Relaxed structures from a DFT study of the aqueous equilibrium C10H17N2O8⁺ ⇌ C10H16N2O8 + H⁺; ligand, in any protonation state: ethylenediaminetetraacetate

They can include metastable forms and fragments. Learned potentials proposed many of the starting structures.

A dissolved species (10 C, 17 H, 2 N and 8 O atoms, charge +1, singlet), relaxed in B3LYP-D4 in a continuum of water:
37
pbc="F F F"
O 2.001 -3.97 -2.184
C 1.902 -2.755 -1.662
O 2.811 -2.16 -1.122
C 0.492 -2.222 -1.798
N 0.393 -0.787 -1.407
C 1.06 0.136 -2.381
C 1.311 1.526 -1.778
O 1.795 2.371 -2.557
O 1.04 1.703 -0.554
C -1.058 -0.4 -1.179
C -1.449 -0.471 0.279
N -0.887 0.696 1.075
C -1.882 1.806 1.118
C -1.292 3.112 1.609
O -0.126 3.287 1.892
O -2.23 4.048 1.676
C -0.46 0.276 2.438
C 0.785 -0.58 2.387
O 1.385 -0.86 1.366
O 1.148 -0.974 3.594
H 0.124 -2.341 -2.827
H -0.153 -2.81 -1.129
H 0.429 0.201 -3.276
H 2.027 -0.296 -2.663
H -1.212 0.604 -1.59
H -1.681 -1.094 -1.756
H -1.104 -1.405 0.738
H -2.541 -0.44 0.369
H -2.262 1.968 0.1
H -2.725 1.506 1.755
H -1.282 -0.271 2.921
H -0.237 1.166 3.04
H 1.96 -1.517 3.545
H 0.9 -0.695 -0.503
H -0.045 1.07 0.538
H -1.842 4.892 1.979
H 2.904 -4.321 -2.054

A dissolved species (10 C, 17 H, 2 N and 8 O atoms, charge +1, singlet), relaxed in B3LYP-D4 in a continuum of water:
37
pbc="F F F"
O 2.155 -3.81 -2.084
C 1.871 -2.631 -1.547
O 2.685 -2.046 -0.865
C 0.473 -2.098 -1.801
N 0.349 -0.686 -1.339
C 1.025 0.295 -2.251
C 1.23 1.654 -1.57
O 1.545 2.609 -2.289
O 1.093 1.678 -0.298
C -1.107 -0.311 -1.105
C -1.516 -0.432 0.348
N -0.905 0.663 1.202
C -1.761 1.897 1.179
C -1.087 3.179 1.675
O -1.689 3.918 2.434
O 0.105 3.499 1.218
C -0.635 0.217 2.6
C 0.491 -0.789 2.731
O 0.677 -1.409 3.754
O 1.251 -0.879 1.645
H 0.2 -2.156 -2.864
H -0.23 -2.717 -1.224
H 0.417 0.395 -3.158
H 2.01 -0.105 -2.525
H -1.26 0.702 -1.492
H -1.724 -0.988 -1.708
H -1.217 -1.402 0.761
H -2.606 -0.35 0.431
H -2.069 2.076 0.14
H -2.651 1.702 1.788
H -1.557 -0.206 3.022
H -0.351 1.092 3.202
H 1.971 -1.529 1.765
H 0.861 -0.641 -0.44
H 0.003 0.93 0.74
H 0.525 2.855 0.55
H 1.43 -4.175 -2.625

A dissolved species (10 C, 17 H, 2 N and 8 O atoms, charge +1, singlet), relaxed in B3LYP-D4 in a continuum of water:
37
pbc="F F F"
O 2.2 -3.914 -2.157
C 1.977 -2.689 -1.693
O 2.872 -2.048 -1.185
C 0.55 -2.188 -1.812
N 0.423 -0.757 -1.416
C 1.046 0.186 -2.399
C 1.276 1.578 -1.79
O 1.722 2.442 -2.572
O 1.029 1.736 -0.559
C -1.031 -0.404 -1.159
C -1.395 -0.499 0.306
N -0.841 0.668 1.107
C -1.856 1.758 1.185
C -1.28 3.068 1.684
O -0.112 3.26 1.943
O -2.234 3.985 1.786
C -0.381 0.238 2.456
C 0.878 -0.594 2.369
O 1.469 -0.838 1.334
O 1.265 -1.01 3.562
H 0.171 -2.312 -2.836
H -0.074 -2.792 -1.136
H 0.393 0.242 -3.28
H 2.017 -0.22 -2.706
H -1.215 0.6 -1.555
H -1.649 -1.106 -1.731
H -1.027 -1.431 0.747
H -2.486 -0.488 0.414
H -2.26 1.926 0.177
H -2.68 1.433 1.836
H -1.184 -0.33 2.947
H -0.16 1.122 3.066
H 2.088 -1.533 3.49
H 0.947 -0.656 -0.523
H -0.018 1.066 0.56
H -1.854 4.83 2.095
H 1.412 -4.328 -2.555

A dissolved species (10 C, 17 H, 2 N and 8 O atoms, charge +1, singlet), relaxed in B3LYP-D4 in a continuum of water:
37
pbc="F F F"
O 2.912 0.456 2.524
C 2.039 0.334 1.528
O 0.999 0.967 1.48
C 2.506 -0.654 0.483
N 1.512 -0.885 -0.548
C 2.087 -1.232 -1.838
C 2.554 -0.012 -2.616
O 3.357 -0.069 -3.53
O 1.996 1.138 -2.265
C 0.4 -1.751 -0.14
C -0.944 -1.212 -0.597
N -1.395 -0.008 0.212
C -1.948 -0.436 1.528
C -2.106 0.717 2.497
O -2.567 0.284 3.664
O -1.846 1.874 2.248
C -2.366 0.821 -0.562
C -1.639 1.841 -1.408
O -0.468 2.122 -1.261
O -2.448 2.412 -2.287
H 3.417 -0.218 0.042
H 2.829 -1.58 0.998
H 2.927 -1.948 -1.775
H 1.314 -1.697 -2.47
H 0.508 -2.765 -0.561
H 0.418 -1.878 0.951
H -1.737 -1.965 -0.504
H -0.888 -0.891 -1.644
H -1.27 -1.171 1.978
H -2.918 -0.926 1.363
H -2.997 0.164 -1.175
H -3.018 1.374 0.125
H -0.541 0.565 0.406
H -1.972 3.11 -2.779
H -2.666 1.031 4.286
H 1.367 0.971 -1.522
H 2.594 1.118 3.168

A dissolved species (10 C, 17 H, 2 N and 8 O atoms, charge +1, singlet), relaxed in B3LYP-D4 in a continuum of water:
37
pbc="F F F"
O -0.722 -0.54 -1.884
C -0.799 -1.814 -1.934
O -0.922 -2.505 -2.952
C -0.768 -2.549 -0.586
N -0.582 -1.593 0.559
C -1.119 -2.116 1.848
C -2.629 -1.964 1.878
O -3.273 -2.626 2.827
O -3.221 -1.239 1.106
C 0.857 -1.12 0.702
C 0.965 0.379 0.903
N 0.737 1.115 -0.409
C 1.997 1.494 -1.115
C 2.826 2.617 -0.521
O 3.751 3.097 -1.141
O 2.472 2.984 0.702
C -0.294 2.199 -0.304
C -0.757 2.776 -1.643
O -0.868 3.98 -1.778
O -1.094 1.956 -2.624
H 0.037 -3.293 -0.554
H -1.728 -3.064 -0.455
H -0.799 -3.158 1.984
H -0.713 -1.511 2.672
H 1.41 -1.441 -0.189
H 1.289 -1.638 1.565
H 1.969 0.614 1.268
H 0.24 0.748 1.638
H 1.747 1.766 -2.149
H 2.629 0.595 -1.159
H 0.089 3.01 0.321
H -1.174 1.752 0.182
H 0.289 0.39 -1.039
H -1.182 -0.784 0.324
H -1.025 0.976 -2.433
H 3.052 3.702 1.026
H -2.689 -3.194 3.363

A dissolved species (10 C, 17 H, 2 N and 8 O atoms, charge +1, singlet), relaxed in B3LYP-D4 in a continuum of water:
37
pbc="F F F"
O -0.624 -0.556 -1.941
C -0.848 -1.812 -1.951
O -1.044 -2.515 -2.95
C -0.907 -2.512 -0.586
N -0.672 -1.553 0.548
C -1.256 -2.026 1.836
C -2.754 -1.777 1.843
O -3.458 -2.407 2.77
O -3.282 -1.003 1.072
C 0.794 -1.176 0.7
C 1.007 0.312 0.899
N 0.827 1.064 -0.412
C 2.11 1.438 -1.078
C 2.942 2.533 -0.438
O 3.892 3.01 -1.023
O 2.561 2.881 0.782
C -0.193 2.16 -0.322
C -0.613 2.756 -1.667
O -0.685 3.963 -1.801
O -0.957 1.949 -2.655
H -0.163 -3.316 -0.518
H -1.906 -2.949 -0.468
H -1.004 -3.085 1.986
H -0.822 -1.438 2.657
H 1.331 -1.537 -0.185
H 1.183 -1.719 1.568
H 2.028 0.47 1.258
H 0.317 0.733 1.64
H 1.891 1.736 -2.112
H 2.73 0.53 -1.126
H 0.187 2.96 0.319
H -1.09 1.722 0.139
H 0.391 0.351 -1.062
H -1.218 -0.711 0.301
H -0.916 0.967 -2.464
H 3.144 3.581 1.137
H -2.925 -3.026 3.303

A dissolved species (10 C, 17 H, 2 N and 8 O atoms, charge +1, singlet), relaxed in B3LYP-D4 in a continuum of water:
37
pbc="F F F"
O 4.742 -0.462 -0.551
C 3.563 -0.267 -0.317
O 2.925 -0.944 0.628
C 2.709 0.726 -1.09
N 1.459 1.027 -0.41
C 1.576 2.041 0.627
C 0.619 1.848 1.788
O 0.267 2.751 2.522
O 0.233 0.581 1.957
C 0.312 1.219 -1.306
C -0.441 -0.071 -1.586
N -1.217 -0.581 -0.386
C -1.578 -2.024 -0.562
C -0.424 -2.978 -0.338
O -0.383 -4.077 -0.847
O 0.477 -2.505 0.512
C -2.434 0.246 -0.138
C -3.005 0.028 1.247
O -4.141 0.694 1.397
O -2.483 -0.65 2.108
H 3.323 1.618 -1.309
H 2.496 0.24 -2.055
H 1.443 3.071 0.25
H 2.582 1.998 1.077
H 0.63 1.623 -2.282
H -0.359 1.975 -0.877
H 0.259 -0.865 -1.873
H -1.171 0.061 -2.395
H -2.351 -2.292 0.17
H -1.986 -2.159 -1.57
H -2.171 1.307 -0.228
H -3.182 0.013 -0.908
H -0.603 -0.484 0.446
H 1.986 -0.637 0.629
H 1.196 -3.15 0.654
H -0.38 0.51 2.714
H -4.488 0.568 2.302

A dissolved species with 12 outer waters (10 C, 41 H, 2 N and 20 O atoms, charge +1, singlet), relaxed in B3LYP-D4 in a continuum of water:
73
pbc="F F F"
O 3.474 0.04 1.764
C 2.728 -0.672 0.95
O 1.506 -0.601 0.927
C 3.527 -1.579 0.035
N 2.693 -2.295 -0.918
C 3.362 -2.565 -2.178
C 3.409 -1.368 -3.112
O 4.221 -1.263 -4.012
O 2.483 -0.433 -2.93
C 1.975 -3.453 -0.373
C 0.552 -3.511 -0.909
N -0.231 -2.304 -0.442
C -0.756 -2.513 0.941
C -1.156 -1.206 1.589
O -1.15 -1.243 2.89
O -1.462 -0.222 0.921
C -1.279 -1.84 -1.409
C -1.045 -0.384 -1.76
O 0.073 0.111 -1.723
O -2.124 0.246 -2.145
H 4.238 -0.932 -0.501
H 4.142 -2.25 0.666
H 4.393 -2.944 -2.061
H 2.803 -3.335 -2.734
H 2.474 -4.404 -0.631
H 1.974 -3.396 0.723
H 0.02 -4.413 -0.578
H 0.557 -3.485 -2.004
H 0.02 -2.995 1.545
H -1.626 -3.184 0.891
H -1.198 -2.424 -2.336
H -2.279 -1.994 -0.992
H 0.482 -1.539 -0.361
H -1.954 1.252 -2.321
H -1.345 -0.309 3.296
H 1.867 -0.651 -2.19
H 2.9 0.693 2.315
O -1.454 1.091 3.902
H -2.414 1.338 3.982
H -1.085 1.673 3.2
O -2.275 3.572 0.268
H -2.906 2.876 0.566
H -2.123 3.361 -0.679
O -3.746 1.381 1.17
H -2.936 0.831 1.206
H -4.262 0.982 0.43
O 2.099 1.769 3.091
H 1.726 1.419 3.937
H 1.315 2.02 2.558
O -4.094 1.724 3.85
H -4.663 1.047 4.248
H -4.152 1.573 2.874
O 1.753 1.734 -4.671
H 1.085 1.382 -5.279
H 2.017 0.969 -4.122
O 0.877 0.876 5.402
H -0.031 0.913 5.029
H 1.033 -0.062 5.59
O 0.669 3.537 -2.853
H 1.053 3.214 -2.003
H 1.049 2.931 -3.533
O 1.629 2.281 -0.575
H 1.075 2.416 0.222
H 1.281 1.446 -0.935
O -0.262 2.262 1.579
H -0.92 2.868 1.152
H -0.543 1.379 1.267
O -1.826 2.769 -2.423
H -0.893 3.076 -2.646
H -2.411 3.163 -3.088
O -4.81 0.198 -1.087
H -5.184 -0.687 -0.957
H -3.937 0.045 -1.5

A dissolved species with 12 outer waters (10 C, 41 H, 2 N and 20 O atoms, charge +1, singlet), relaxed in B3LYP-D4 in a continuum of water:
73
pbc="F F F"
O 2.278 -1.026 3.05
C 1.508 -1.325 2.025
O 0.374 -0.888 1.885
C 2.185 -2.256 1.039
N 1.303 -2.679 -0.036
C 2.019 -3.084 -1.236
C 2.333 -1.919 -2.157
O 3.133 -1.989 -3.076
O 1.646 -0.811 -1.935
C 0.25 -3.619 0.374
C -1.068 -3.3 -0.312
N -1.634 -1.977 0.161
C -2.379 -2.136 1.444
C -2.636 -0.806 2.126
O -2.922 -0.96 3.405
O -2.602 0.268 1.555
C -2.407 -1.263 -0.906
C -1.663 -0.006 -1.306
O -0.592 0.289 -0.786
O -2.259 0.692 -2.228
H 3.037 -1.696 0.622
H 2.618 -3.104 1.604
H 2.96 -3.626 -1.031
H 1.39 -3.761 -1.836
H 0.516 -4.66 0.122
H 0.138 -3.589 1.465
H -1.826 -4.073 -0.125
H -0.916 -3.212 -1.393
H -1.796 -2.777 2.113
H -3.338 -2.634 1.236
H -2.524 -1.917 -1.779
H -3.409 -1 -0.549
H -0.806 -1.373 0.381
H -1.687 1.532 -2.479
H -3.079 -0.06 3.844
H 1.042 -0.945 -1.163
H 1.791 -0.421 3.709
O 2.336 3.037 0.142
H 2.533 3.984 0.093
H 2.212 2.749 -0.796
O 2.527 2.432 -4.898
H 1.623 2.666 -5.212
H 2.648 1.478 -5.113
O -0.849 2.723 -2.81
H 0.086 2.462 -2.593
H -1.091 3.396 -2.121
O -0.567 2.277 3.702
H -0.487 2.318 2.718
H -1.49 2.019 3.897
O 1.744 2.041 -2.336
H 2.127 2.236 -3.232
H 1.781 1.07 -2.251
O -0.101 3.231 -5.461
H -0.61 2.646 -6.042
H -0.485 3.098 -4.564
O 0.976 0.405 4.781
H 0.42 1.135 4.378
H 1.486 0.808 5.5
O -0.221 2.507 0.971
H -0.404 1.696 0.456
H 0.72 2.723 0.749
O -1.408 4.352 -0.701
H -2.353 4.433 -0.503
H -1.052 3.725 -0.023
O -3.164 1.389 4.543
H -3.93 1.912 4.253
H -3.22 1.366 5.512
O -0.701 -1.836 5.191
H -1.438 -1.661 4.581
H -0.122 -1.05 5.097
O 2.878 -0.29 -5.32
H 3.615 -0.531 -5.902
H 3.005 -0.834 -4.511

A dissolved species with 12 outer waters (10 C, 41 H, 2 N and 20 O atoms, charge +1, singlet), relaxed in B3LYP-D4 in a continuum of water:
73
pbc="F F F"
O 2.654 -0.503 2.968
C 1.953 -0.611 1.868
O 0.812 -0.173 1.726
C 2.711 -1.318 0.76
N 1.837 -1.832 -0.281
C 2.54 -2.077 -1.53
C 2.721 -0.839 -2.388
O 3.533 -0.781 -3.298
O 1.928 0.192 -2.141
C 1.019 -2.972 0.16
C -0.358 -2.924 -0.477
N -1.064 -1.637 -0.099
C -1.779 -1.789 1.206
C -2.253 -0.464 1.771
O -2.378 -0.469 3.073
O -2.514 0.492 1.054
C -1.914 -1.087 -1.205
C -1.553 0.357 -1.467
O -0.507 0.847 -1.057
O -2.433 0.98 -2.204
H 3.392 -0.562 0.336
H 3.351 -2.1 1.208
H 3.535 -2.536 -1.388
H 1.96 -2.771 -2.156
H 1.484 -3.939 -0.098
H 0.936 -2.954 1.255
H -0.988 -3.766 -0.164
H -0.274 -2.933 -1.569
H -1.101 -2.272 1.917
H -2.648 -2.444 1.049
H -1.711 -1.651 -2.125
H -2.976 -1.194 -0.965
H -0.297 -0.943 0.055
H -2.12 1.922 -2.444
H -2.562 0.493 3.442
H 1.29 -0.007 -1.417
H 2.131 -0.083 3.757
O 0.067 2.083 3.27
H 0.412 2.892 2.816
H 0.249 1.337 2.658
O -2.514 1.893 3.979
H -2.98 2.464 3.338
H -1.552 2.059 3.776
O -1.163 0.01 -4.966
H -1.919 0.12 -4.368
H -0.533 0.723 -4.69
O -3.071 3.147 1.409
H -3.005 2.174 1.279
H -3.921 3.404 1.021
O -0.489 -1.587 4.936
H -1.159 -1.285 4.291
H -0.991 -1.784 5.742
O 5.26 -2.936 -3.86
H 6.091 -2.723 -3.412
H 4.663 -2.188 -3.638
O 0.183 -2.293 -4.248
H -0.328 -1.492 -4.516
H -0.347 -3.039 -4.565
O 1.382 0.423 4.986
H 0.913 1.182 4.568
H 0.684 -0.274 5.08
O -0.808 3.546 -0.158
H -0.583 2.612 -0.347
H -1.64 3.491 0.371
O 0.97 4.226 1.826
H 0.732 5.098 2.178
H 0.354 4.076 1.067
O 0.576 1.957 -4.101
H -0.057 2.523 -3.611
H 1.077 1.477 -3.417
O -1.518 3.346 -2.774
H -1.298 3.678 -1.868
H -2.1 4.003 -3.186

A dissolved species with 12 outer waters (10 C, 41 H, 2 N and 20 O atoms, charge +1, singlet), relaxed in B3LYP-D4 in a continuum of water:
73
pbc="F F F"
O 0.4 -3.948 -2.929
C 0.385 -2.75 -2.415
O 1.277 -2.264 -1.729
C -0.904 -2.005 -2.704
N -0.859 -0.617 -2.156
C -0.002 0.306 -2.967
C 0.488 1.485 -2.123
O 1.149 2.372 -2.71
O 0.224 1.465 -0.889
C -2.258 -0.056 -1.956
C -2.747 -0.221 -0.531
N -2.048 0.74 0.409
C -2.742 2.074 0.448
C -1.741 3.201 0.681
O -0.933 3.19 1.601
O -1.84 4.156 -0.203
C -1.834 0.151 1.76
C -0.722 -0.875 1.705
O -0.119 -1.124 0.67
O -0.463 -1.427 2.861
H -1.116 -1.967 -3.78
H -1.72 -2.546 -2.206
H -0.577 0.645 -3.839
H 0.875 -0.247 -3.323
H -2.248 0.997 -2.257
H -2.932 -0.588 -2.637
H -2.581 -1.242 -0.169
H -3.823 -0.016 -0.483
H -3.25 2.228 -0.508
H -3.49 2.058 1.254
H -2.773 -0.291 2.123
H -1.535 0.948 2.451
H 0.449 -1.943 2.816
H -0.406 -0.698 -1.222
H -1.098 0.93 -0.01
H -1.093 4.867 -0.093
H 1.244 -4.484 -2.64
O -0.745 2.703 4.395
H -0.791 2.875 3.435
H -0.12 1.943 4.488
O 1.862 -2.415 2.792
H 2.326 -1.55 2.693
H 2.021 -2.912 1.954
O 1.832 2.183 1.17
H 1.295 1.865 0.403
H 1.171 2.636 1.719
O -3.213 1.567 4.908
H -3.265 0.8 4.319
H -2.326 1.962 4.721
O 2.804 0.187 2.756
H 2.491 0.885 2.123
H 3.731 0.398 2.945
O 0.835 0.471 4.712
H 0.214 -0.181 4.344
H 1.601 0.421 4.095
O 2.122 4.244 -0.878
H 1.778 3.624 -1.566
H 2.227 3.669 -0.094
O 1.92 -7.959 -2.312
H 2.594 -8.511 -1.884
H 1.088 -8.214 -1.881
O 0.09 5.82 -0.06
H 0.864 5.288 -0.4
H -0.015 6.558 -0.682
O 2.437 -5.279 -2.171
H 2.256 -6.253 -2.175
H 2.54 -5.029 -1.232
O 2.09 -3.907 0.431
H 1.832 -3.269 -0.267
H 1.289 -4.433 0.58
O 1.785 2.203 -5.394
H 1.531 2.266 -4.443
H 1.212 2.841 -5.844

A dissolved species with 12 outer waters (10 C, 41 H, 2 N and 20 O atoms, charge +1, singlet), relaxed in B3LYP-D4 in a continuum of water:
73
pbc="F F F"
O 1.49 -3.961 -2.897
C 1.055 -2.788 -2.535
O 1.751 -1.908 -2.041
C -0.43 -2.586 -2.762
N -0.82 -1.2 -2.373
C -0.305 -0.147 -3.307
C -0.051 1.164 -2.556
O 0.428 2.103 -3.226
O -0.297 1.182 -1.313
C -2.313 -1.063 -2.157
C -2.711 -1.272 -0.713
N -2.328 -0.09 0.164
C -3.466 0.874 0.243
C -3.072 2.221 0.819
O -1.914 2.55 1.027
O -4.117 2.976 1.031
C -1.882 -0.528 1.518
C -0.548 -1.242 1.451
O 0.048 -1.436 0.402
O -0.116 -1.606 2.632
H -0.701 -2.765 -3.811
H -0.982 -3.297 -2.13
H -1.028 -0.01 -4.122
H 0.644 -0.482 -3.739
H -2.614 -0.069 -2.51
H -2.814 -1.807 -2.787
H -2.253 -2.176 -0.3
H -3.799 -1.389 -0.65
H -3.843 1.044 -0.776
H -4.271 0.421 0.838
H -2.65 -1.184 1.951
H -1.773 0.35 2.164
H 0.835 -2.029 2.59
H -0.353 -1.03 -1.459
H -1.528 0.418 -0.3
H -3.856 3.9 1.425
H 2.499 -4.06 -2.684
O 3.817 -0.268 -3.17
H 3.617 0.64 -2.832
H 3.016 -0.783 -2.958
O 3.115 2.227 -2.193
H 2.248 2.347 -2.631
H 2.865 1.97 -1.276
O -3.556 5.228 2.085
H -3.013 5.782 1.502
H -2.972 5.002 2.861
O 2.046 1.279 0.235
H 2.442 0.384 0.329
H 1.217 1.149 -0.275
O -0.073 0.727 4.402
H 0.256 1.308 3.668
H -0.114 -0.156 3.995
O 5.131 -1.915 -1.46
H 4.806 -1.231 -2.103
H 6.096 -1.836 -1.442
O -2.024 4.439 4.139
H -2.203 4.885 4.98
H -2.238 3.483 4.297
O 2.249 -2.534 2.592
H 2.282 -3.497 2.481
H 2.657 -2.152 1.768
O 3.991 -4.243 -2.396
H 4.429 -3.426 -2.042
H 4.136 -4.927 -1.724
O -2.586 1.787 4.445
H -3.004 1.584 5.295
H -1.699 1.342 4.479
O 0.622 2.367 2.343
H 1.211 1.957 1.667
H -0.24 2.439 1.893
O 3.109 -1.328 0.351
H 2.472 -1.622 -0.329
H 3.977 -1.485 -0.083

A dissolved species with 12 outer waters (10 C, 41 H, 2 N and 20 O atoms, charge +1, singlet), relaxed in B3LYP-D4 in a continuum of water:
73
pbc="F F F"
O -0.389 -4.539 -2.27
C -0.203 -3.31 -1.88
O 0.88 -2.816 -1.584
C -1.497 -2.527 -1.792
N -1.283 -1.164 -1.221
C -0.651 -0.218 -2.196
C 0.016 0.954 -1.48
O 0.705 1.731 -2.179
O -0.173 1.077 -0.235
C -2.573 -0.619 -0.635
C -2.709 -0.954 0.837
N -1.84 -0.063 1.708
C -2.616 1.11 2.21
C -1.709 2.233 2.684
O -0.493 2.141 2.71
O -2.387 3.3 3.029
C -1.182 -0.825 2.811
C -0.011 -1.628 2.283
O 0.283 -1.651 1.093
O 0.648 -2.252 3.215
H -1.968 -2.437 -2.78
H -2.181 -3.079 -1.133
H -1.427 0.144 -2.885
H 0.104 -0.761 -2.774
H -2.602 0.462 -0.804
H -3.404 -1.067 -1.19
H -2.441 -1.998 1.035
H -3.75 -0.813 1.15
H -3.229 1.494 1.385
H -3.286 0.781 3.017
H -1.925 -1.479 3.289
H -0.806 -0.12 3.56
H 1.526 -2.681 2.826
H -0.605 -1.282 -0.433
H -1.09 0.33 1.085
H -1.755 4.101 3.153
H 0.476 -5.103 -2.242
O 2.843 -1.697 -3.435
H 2.152 -2.021 -2.833
H 2.494 -0.847 -3.79
O 1.733 -5.978 -2.126
H 2.243 -5.554 -1.396
H 1.523 -6.874 -1.816
O -2.594 3.026 -2.88
H -3.562 3.037 -2.873
H -2.336 3.198 -1.942
O 2.027 1.359 1.399
H 1.583 1.617 2.223
H 1.27 1.168 0.797
O 1.865 0.725 -4.452
H 2.586 1.324 -4.695
H 1.432 1.147 -3.671
O 2.849 -3.112 2.331
H 3.27 -2.238 2.115
H 2.794 -3.579 1.465
O 0.073 5.253 0.527
H 0.818 4.683 0.19
H 0.182 6.112 0.092
O 1.979 3.579 -0.443
H 1.524 3.005 -1.102
H 2.176 2.957 0.288
O -0.841 5.354 3.101
H -0.107 5.288 3.732
H -0.421 5.337 2.203
O -1.846 3.385 -0.257
H -1.262 4.143 -0.035
H -1.271 2.604 -0.134
O 3.865 -0.677 1.677
H 3.188 0.039 1.601
H 4.542 -0.325 2.274
O 2.835 -4.256 -0.242
H 2.218 -3.653 -0.712
H 3.719 -3.998 -0.548
